Relaxed structures from a DFT study of these cases:
- (dimethylamino)trimethylsilane adsorbed on α-cristobalite SiO2(101) with 4.9 Si-H per nm²
- the reaction Si-H* + SiMe3(NMe2) → Si-NMe2* + SiHMe3 (SiMe3(NMe2) = (dimethylamino)trimethylsilane) on α-cristobalite SiO2(101) with 4.9 Si-H per nm²
- the reaction SiMe3(NMe2) → SiMe3* + NMe2* (opening one of the surface's Si-O bonds; SiMe3(NMe2) = (dimethylamino)trimethylsilane) on α-cristobalite SiO2(101) with 4.9 Si-H per nm²
- the reaction Si-H* + SiMe3(NMe2) → Si-SiMe3* + HNMe2 (SiMe3(NMe2) = (dimethylamino)trimethylsilane) on α-cristobalite SiO2(101) with 4.9 Si-H per nm²

They can include metastable forms and reference structures, such as a clean host or a free molecule. Learned potentials proposed many of the starting structures, and made any amorphous part.

A slab (C2H21NO56Si32), relaxed in r2SCAN+rVV10 with the first 40 atoms held:
112
Lattice="12.8567 0 0 -2.0524 12.6918 0 0 0 27.5" pbc="T T F"
H 7.08 2.814 6
H 3.353 5.987 6
H -0.375 9.16 6
H 8.755 12.333 6
H 1.73 0.184 6.474
H 10.859 3.357 6.474
H 7.132 6.53 6.474
H 3.405 9.703 6.474
O 5.86 1.102 7.332
O 2.133 4.275 7.332
O 11.262 7.448 7.332
O 7.535 10.621 7.332
Si 6.589 2.542 7.355
Si 2.862 5.715 7.355
Si -0.866 8.888 7.355
Si 8.264 12.061 7.355
Si 2.254 0.294 7.843
O 9.266 0.518 7.774
Si 11.383 3.467 7.843
O 5.539 3.691 7.774
Si 7.656 6.64 7.843
O 1.812 6.864 7.774
Si 3.929 9.813 7.843
O 10.942 10.037 7.774
O 0 2.816 7.898
O 9.129 5.989 7.898
O 5.402 9.162 7.898
O 1.675 12.335 7.898
Si 5.232 0.017 8.345
O 2.383 1.84 8.29
Si 1.505 3.19 8.345
O 11.512 5.013 8.29
Si 10.634 6.363 8.345
O 7.785 8.186 8.29
Si 6.907 9.536 8.345
O 4.058 11.358 8.29
O 7.806 2.577 8.414
O 4.078 5.75 8.414
O 0.351 8.923 8.414
O 9.48 12.096 8.414
Si 9.103 1.717 8.849
Si 5.376 4.892 8.845
Si 1.649 8.065 8.845
Si 10.779 11.239 8.845
O 10.408 2.672 8.866
O 6.68 5.847 8.865
O 2.953 9.019 8.865
O -0.774 12.193 8.866
O 5.257 0.66 9.824
O 1.542 3.817 9.835
O 10.673 6.986 9.837
O 6.924 10.172 9.833
O 8.899 1.121 10.333
O 5.177 4.297 10.331
O 1.448 7.473 10.332
O 10.587 10.644 10.332
Si 4.74 0.386 11.324
O 0.258 2.094 11.325
Si 0.992 3.532 11.323
O 9.398 5.256 11.329
Si 10.131 6.695 11.326
Si 6.406 9.896 11.336
O 5.675 8.455 11.354
O 1.987 11.624 11.365
O -0.057 4.683 11.745
Si 9.519 1.252 11.822
O 3.67 1.518 11.752
Si 5.801 4.444 11.815
Si 2.077 7.614 11.814
O 9.081 7.844 11.752
Si -1.634 10.789 11.811
O 5.373 11.035 11.81
O 10.996 0.599 11.869
O 7.269 3.778 11.88
O 3.548 6.95 11.865
O -0.155 10.148 11.862
O 5.95 5.995 12.247
O 5.981 0.485 12.347
Si 12.496 0.988 12.336
O 9.667 2.805 12.258
Si 8.776 4.153 12.341
Si 5.048 7.337 12.342
O 2.227 9.159 12.261
O -1.51 12.339 12.258
O 2.201 3.575 12.397
O 11.343 6.742 12.397
O 7.653 9.932 12.368
Si 1.347 10.514 12.355
Si 3.511 2.724 12.826
O 4.818 3.676 12.84
Si -0.207 5.884 12.828
O 1.102 6.834 12.837
Si 8.941 9.059 12.817
O 10.262 9.991 12.835
O 8.561 0.474 12.853
Si 5.159 12.255 12.862
H 12.515 1.506 13.713
H 8.801 4.671 13.718
H 5.056 7.827 13.729
H 1.344 11.011 13.739
H 3.325 2.196 14.183
H -0.393 5.355 14.183
H 8.731 8.546 14.177
H 6.199 10.151 14.371
N 4.756 11.682 14.4
H 5.369 0.474 14.781
C 5.578 10.698 15.081
C 3.926 12.442 15.32
H 4.947 9.973 15.606
H 6.244 11.165 15.819
H 3.253 11.769 15.863
H 6.582 0.291 16.061

A slab (C5H31NO56Si33), relaxed in r2SCAN+rVV10 with the first 40 atoms held:
126
Lattice="12.8567 0 0 -2.0524 12.6918 0 0 0 27.5" pbc="T T F"
H 7.08 2.814 6
H 3.353 5.987 6
H -0.375 9.16 6
H 8.755 12.333 6
H 1.73 0.184 6.474
H 10.859 3.357 6.474
H 7.132 6.53 6.474
H 3.405 9.703 6.474
O 5.86 1.102 7.332
O 2.133 4.275 7.332
O 11.262 7.448 7.332
O 7.535 10.621 7.332
Si 6.589 2.542 7.355
Si 2.862 5.715 7.355
Si -0.866 8.888 7.355
Si 8.264 12.061 7.355
Si 2.254 0.294 7.843
O 9.266 0.518 7.774
Si 11.383 3.467 7.843
O 5.539 3.691 7.774
Si 7.656 6.64 7.843
O 1.812 6.864 7.774
Si 3.929 9.813 7.843
O 10.942 10.037 7.774
O 0 2.816 7.898
O 9.129 5.989 7.898
O 5.402 9.162 7.898
O 1.675 12.335 7.898
Si 5.232 0.017 8.345
O 2.383 1.84 8.29
Si 1.505 3.19 8.345
O 11.512 5.013 8.29
Si 10.634 6.363 8.345
O 7.785 8.186 8.29
Si 6.907 9.536 8.345
O 4.058 11.358 8.29
O 7.806 2.577 8.414
O 4.078 5.75 8.414
O 0.351 8.923 8.414
O 9.48 12.096 8.414
Si 9.101 1.72 8.838
Si 5.372 4.886 8.839
Si 1.642 8.063 8.841
O 10.404 2.674 8.864
O 6.676 5.845 8.869
O 2.952 9.011 8.866
Si 10.774 11.227 8.871
O -0.776 12.183 8.857
O 5.316 0.71 9.803
O 1.628 3.882 9.801
O 6.926 10.14 9.849
O 10.654 6.971 9.853
O 8.881 1.117 10.317
O 5.16 4.22 10.292
O 1.369 7.476 10.32
O 10.598 10.658 10.384
O 0.07 2.299 11.092
Si 0.991 3.613 11.249
O 2.107 11.611 11.237
Si 4.784 0.402 11.288
O 5.474 8.477 11.262
Si 6.289 9.88 11.31
O 9.278 5.408 11.445
Si 10.146 6.777 11.372
O 3.655 1.469 11.718
O 0.047 4.836 11.676
O 5.322 11.11 11.702
O 11.001 0.637 11.822
Si 9.531 1.303 11.781
Si 5.733 4.4 11.787
O 3.447 6.867 11.791
Si 2.03 7.626 11.782
O 9.302 8.063 11.848
O -0.077 10.283 11.815
Si -1.534 10.995 11.804
O 7.225 3.79 11.903
O -1.358 12.61 11.906
Si 12.511 1.134 12.128
O 9.664 2.873 12.159
O 5.804 5.961 12.154
O 2.287 9.17 12.164
Si 4.93 7.314 12.261
Si 1.452 10.548 12.259
O 5.975 0.506 12.38
O 2.121 3.458 12.393
Si 8.729 4.185 12.357
O 11.352 6.727 12.442
O 7.43 9.795 12.464
O 8.582 0.534 12.839
Si 3.464 2.652 12.81
O 4.752 3.631 12.811
Si -0.169 5.928 12.844
Si 5.204 12.298 12.804
O 1.072 6.961 12.897
H 7.25 7.317 12.954
Si 8.188 8.44 12.963
O 10.53 10.53 13.125
H 12.583 1.668 13.496
H 4.901 7.813 13.643
H 1.57 11.049 13.634
H 8.764 4.566 13.775
H 3.296 2.118 14.165
H -0.323 5.312 14.168
H 5.005 11.749 14.151
H 1.113 0.512 14.517
H 10.035 6.96 14.493
N 8.652 8.555 14.618
H 8.298 11.522 14.553
Si 10.706 10.967 14.735
H 0.188 11.88 14.823
C -0.816 12.252 15.026
H 8.424 6.481 15.077
C 9.185 7.276 15.096
H -1.346 8.654 15.091
H 7.037 9.837 15.104
H 11.268 0.165 15.241
C 9.1 11.77 15.249
C 7.53 8.942 15.48
H 6.78 8.141 15.565
C -1.534 9.514 15.735
H 9.527 7.377 16.129
H -0.859 12.456 16.103
H -0.595 9.775 16.228
H 8.786 11.484 16.254
H 7.901 9.157 16.487
H 10.617 9.203 16.505

A slab (C3H24O56Si33), relaxed in r2SCAN+rVV10 with the first 40 atoms held:
116
Lattice="12.8567 0 0 -2.0524 12.6918 0 0 0 27.5" pbc="T T F"
H 7.08 2.814 6
H 3.353 5.987 6
H -0.375 9.16 6
H 8.755 12.333 6
H 1.73 0.184 6.474
H 10.859 3.357 6.474
H 7.132 6.53 6.474
H 3.405 9.703 6.474
O 5.86 1.102 7.332
O 2.133 4.275 7.332
O 11.262 7.448 7.332
O 7.535 10.621 7.332
Si 6.589 2.542 7.355
Si 2.862 5.715 7.355
Si -0.866 8.888 7.355
Si 8.264 12.061 7.355
Si 2.254 0.294 7.843
O 9.266 0.518 7.774
Si 11.383 3.467 7.843
O 5.539 3.691 7.774
Si 7.656 6.64 7.843
O 1.812 6.864 7.774
Si 3.929 9.813 7.843
O 10.942 10.037 7.774
O 0 2.816 7.898
O 9.129 5.989 7.898
O 5.402 9.162 7.898
O 1.675 12.335 7.898
Si 5.232 0.017 8.345
O 2.383 1.84 8.29
Si 1.505 3.19 8.345
O 11.512 5.013 8.29
Si 10.634 6.363 8.345
O 7.785 8.186 8.29
Si 6.907 9.536 8.345
O 4.058 11.358 8.29
O 7.806 2.577 8.414
O 4.078 5.75 8.414
O 0.351 8.923 8.414
O 9.48 12.096 8.414
Si 9.103 1.717 8.842
Si 5.377 4.893 8.844
Si 1.65 8.065 8.845
Si 10.779 11.239 8.844
O 10.406 2.673 8.864
O 6.68 5.849 8.864
O 2.953 9.02 8.865
O -0.774 12.194 8.864
O 5.273 0.654 9.83
O 1.542 3.828 9.831
O 6.937 10.174 9.829
O 10.636 6.959 9.851
O 8.908 1.079 10.31
O 5.175 4.308 10.331
O 1.459 7.477 10.335
O 10.59 10.647 10.331
Si 4.716 0.402 11.321
O 0.194 2.166 11.325
Si 0.974 3.579 11.319
Si 6.397 9.935 11.327
O 1.92 11.66 11.337
Si 10.113 6.763 11.367
O 5.671 8.493 11.375
O 9.339 5.36 11.511
O 3.673 1.566 11.722
O -0.045 4.763 11.725
O 5.35 11.097 11.729
Si 9.532 1.286 11.785
Si 5.807 4.461 11.81
Si 2.09 7.647 11.813
O 9.11 7.97 11.752
Si -1.638 10.841 11.808
O 10.991 0.597 11.892
O 7.267 3.784 11.874
O 3.559 6.983 11.883
O -0.18 10.155 11.896
O 9.702 2.851 12.119
O 5.962 6.016 12.242
O 2.235 9.204 12.226
O -1.473 12.404 12.189
Si 12.494 1.023 12.326
Si 1.329 10.539 12.343
O 5.921 0.447 12.4
O 2.177 3.593 12.4
Si 8.762 4.15 12.44
O 11.362 6.834 12.398
Si 5.063 7.358 12.355
O 7.615 10.016 12.384
O 8.534 0.571 12.84
Si 3.501 2.754 12.815
O 4.797 3.721 12.833
Si -0.202 5.953 12.818
Si 8.924 9.17 12.829
Si 5.186 12.291 12.819
O 1.116 6.891 12.854
O 10.227 10.127 12.86
H 12.534 1.508 13.714
H 5.085 7.837 13.746
H 1.367 11.035 13.728
H 3.325 2.208 14.166
H -0.398 5.409 14.167
H 8.719 8.661 14.185
H 5.007 11.751 14.171
Si 8.748 4.323 14.787
H 6.934 2.622 14.915
H 11.114 3.55 15.039
H 9.989 2.192 15.076
H 6.267 4.243 15.073
H 9.851 6.545 15.093
H 8.094 6.684 15.179
C 10.138 3.224 15.402
C 7.109 3.607 15.353
C 8.944 6.058 15.456
H 7.103 3.498 16.441
H 10.167 3.229 16.495
H 8.994 6.03 16.548

A slab (C3H24O56Si33), relaxed in r2SCAN+rVV10 with the first 40 atoms held:
116
Lattice="12.8567 0 0 -2.0524 12.6918 0 0 0 27.5" pbc="T T F"
H 7.08 2.814 6
H 3.353 5.987 6
H -0.375 9.16 6
H 8.755 12.333 6
H 1.73 0.184 6.474
H 10.859 3.357 6.474
H 7.132 6.53 6.474
H 3.405 9.703 6.474
O 5.86 1.102 7.332
O 2.133 4.275 7.332
O 11.262 7.448 7.332
O 7.535 10.621 7.332
Si 6.589 2.542 7.355
Si 2.862 5.715 7.355
Si -0.866 8.888 7.355
Si 8.264 12.061 7.355
Si 2.254 0.294 7.843
O 9.266 0.518 7.774
Si 11.383 3.467 7.843
O 5.539 3.691 7.774
Si 7.656 6.64 7.843
O 1.812 6.864 7.774
Si 3.929 9.813 7.843
O 10.942 10.037 7.774
O 0 2.816 7.898
O 9.129 5.989 7.898
O 5.402 9.162 7.898
O 1.675 12.335 7.898
Si 5.232 0.017 8.345
O 2.383 1.84 8.29
Si 1.505 3.19 8.345
O 11.512 5.013 8.29
Si 10.634 6.363 8.345
O 7.785 8.186 8.29
Si 6.907 9.536 8.345
O 4.058 11.358 8.29
O 7.806 2.577 8.414
O 4.078 5.75 8.414
O 0.351 8.923 8.414
O 9.48 12.096 8.414
Si 9.104 1.719 8.845
Si 5.374 4.891 8.842
Si 1.65 8.066 8.843
Si 10.779 11.239 8.845
O 10.408 2.673 8.865
O 6.679 5.845 8.865
O 2.953 9.02 8.865
O -0.774 12.193 8.864
O 5.272 0.651 9.832
O 1.551 3.824 9.831
O 6.951 10.178 9.829
O 10.643 6.946 9.856
O 8.906 1.117 10.327
O 5.153 4.289 10.32
O 1.45 7.476 10.331
O 10.589 10.648 10.333
Si 4.724 0.393 11.324
O 0.235 2.152 11.343
Si 0.998 3.575 11.323
O 5.672 8.468 11.319
Si 6.399 9.908 11.319
O 1.914 11.659 11.338
Si 10.127 6.729 11.372
O 9.369 5.317 11.513
O 3.69 1.562 11.738
O -0.028 4.753 11.722
O 5.342 11.055 11.734
Si 9.53 1.283 11.809
O 7.267 3.768 11.821
Si 5.808 4.447 11.787
Si 2.091 7.645 11.804
O 9.11 7.925 11.756
Si -1.645 10.827 11.814
O 11.001 0.614 11.876
O 3.557 6.974 11.858
O -0.183 10.146 11.899
O 9.675 2.83 12.237
O 5.964 6.006 12.193
O 2.24 9.201 12.218
O -1.485 12.385 12.216
Si 12.5 1.019 12.335
Si 5.066 7.346 12.315
Si 1.327 10.533 12.341
O 5.935 0.425 12.395
O 2.208 3.606 12.396
O 11.37 6.808 12.409
O 7.605 9.959 12.395
Si 8.731 4.15 12.457
O 8.555 0.503 12.834
Si 3.521 2.756 12.824
O 4.829 3.712 12.845
Si -0.182 5.938 12.821
Si 8.926 9.124 12.83
Si 5.188 12.253 12.821
O 1.125 6.891 12.85
O 10.219 10.095 12.854
H 12.522 1.507 13.723
H 5.097 7.837 13.701
H 1.367 11.024 13.728
H 3.335 2.219 14.177
H -0.346 5.384 14.166
H 8.741 8.601 14.189
H 4.998 11.718 14.173
H 6.861 2.528 14.786
Si 8.457 4.437 14.775
H 7.448 6.731 14.801
H 6.2 5.485 14.874
H 8.497 1.962 15.136
C 7.2 5.754 15.218
C 7.785 2.77 15.317
H 10.838 4.06 15.417
H 10.453 5.782 15.431
C 10.065 4.79 15.666
H 7.163 5.855 16.306
H 7.56 2.792 16.387
H 9.898 4.744 16.746
